Relaxed crystal structures

ScFe6P4 (P-6m2), relaxed in r2SCAN:
{"group": "P-6m2", "cell": {"a": 6.566, "c": 3.525}, "sites": [["Sc", "1a", 0, 0, 0], ["Fe", "3j", 0.5419, 0.4581, 0], ["Fe", "3k", 0.2032, 0.7968, 0.5], ["P", "1c", "1/3", "2/3", 0], ["P", "3k", 0.82, 0.18, 0.5]]}

ScFe4P2 (P42/mnm), relaxed in r2SCAN:
{"group": "P4_2/mnm", "cell": {"a": 7.197, "c": 3.529}, "sites": [["Sc", "2b", 0, 0, 0.5], ["Fe", "8i", 0.0862, 0.3388, 0], ["P", "4g", 0.2088, 0.7912, 0]]}

ScFeP (Pnma), relaxed in r2SCAN:
{"group": "Pnma", "cell": {"a": 6.398, "b": 3.631, "c": 7.463}, "sites": [["Sc", "4c", 0.041, 0.25, 0.6725], ["Fe", "4c", 0.1266, 0.25, 0.0536], ["P", "4c", 0.7576, 0.25, 0.1335]]}

LiScFe2P2 (Pmn21), relaxed in r2SCAN:
{"group": "Pmn2_1", "cell": {"a": 3.651, "b": 6.412, "c": 7.16}, "sites": [["Sc", "2a", 0, 0.7877, 0.675], ["Li", "2a", 0, 0.2829, 0.8313], ["Fe", "2a", 0, 0.8714, 0.0599], ["Fe", "2a", 0, 0.3777, 0.4533], ["P", "2a", 0, 0.5114, 0.1386], ["P", "2a", 0, 0.0097, 0.3707]]}

LiScFe2Ge2 (Pmn21), relaxed in r2SCAN:
{"group": "Pmn2_1", "cell": {"a": 3.915, "b": 6.683, "c": 7.321}, "sites": [["Sc", "2a", 0, 0.7717, 0.678], ["Li", "2a", 0, 0.273, 0.823], ["Fe", "2a", 0, 0.8777, 0.0528], ["Fe", "2a", 0, 0.3733, 0.4523], ["Ge", "2a", 0, 0.5197, 0.125], ["Ge", "2a", 0, 0.0181, 0.3685]]}

ScVFe4Si4 (Pmc21), relaxed in r2SCAN:
{"group": "Pmc2_1", "cell": {"a": 4.897, "b": 7.288, "c": 7.053}, "sites": [["Sc", "2a", 0, 0.2485, 0.405], ["V", "2b", 0.5, 0.7394, 0.6179], ["Fe", "2a", 0, 0.1153, 0.0108], ["Fe", "2b", 0.5, 0.8903, 0.9893], ["Fe", "4c", 0.2492, 0.6198, 0.2544], ["Si", "2a", 0, 0.4153, 0.0563], ["Si", "2b", 0.5, 0.5793, 0.9561], ["Si", "4c", 0.2536, 0.9563, 0.2478]]}

ScMnFe4Si4 (Pmc21), relaxed in r2SCAN:
{"group": "Pmc2_1", "cell": {"a": 4.909, "b": 7.373, "c": 6.998}, "sites": [["Sc", "2a", 0, 0.2492, 0.405], ["Mn", "2b", 0.5, 0.7504, 0.6065], ["Fe", "2a", 0, 0.1157, 0.0108], ["Fe", "2b", 0.5, 0.8857, 0.9856], ["Fe", "4c", 0.2469, 0.6223, 0.2566], ["Si", "2a", 0, 0.4146, 0.0543], ["Si", "2b", 0.5, 0.579, 0.9586], ["Si", "4c", 0.2502, 0.9566, 0.2453]]}

ScTiFe4Si4 (Pmc21), relaxed in r2SCAN:
{"group": "Pmc2_1", "cell": {"a": 4.925, "b": 7.349, "c": 7.026}, "sites": [["Sc", "2a", 0, 0.2484, 0.405], ["Ti", "2b", 0.5, 0.7528, 0.6037], ["Fe", "2a", 0, 0.1143, 0.015], ["Fe", "2b", 0.5, 0.8901, 0.9887], ["Fe", "4c", 0.251, 0.6186, 0.255], ["Si", "2a", 0, 0.4148, 0.0565], ["Si", "2b", 0.5, 0.5818, 0.9529], ["Si", "4c", 0.251, 0.9498, 0.2515]]}
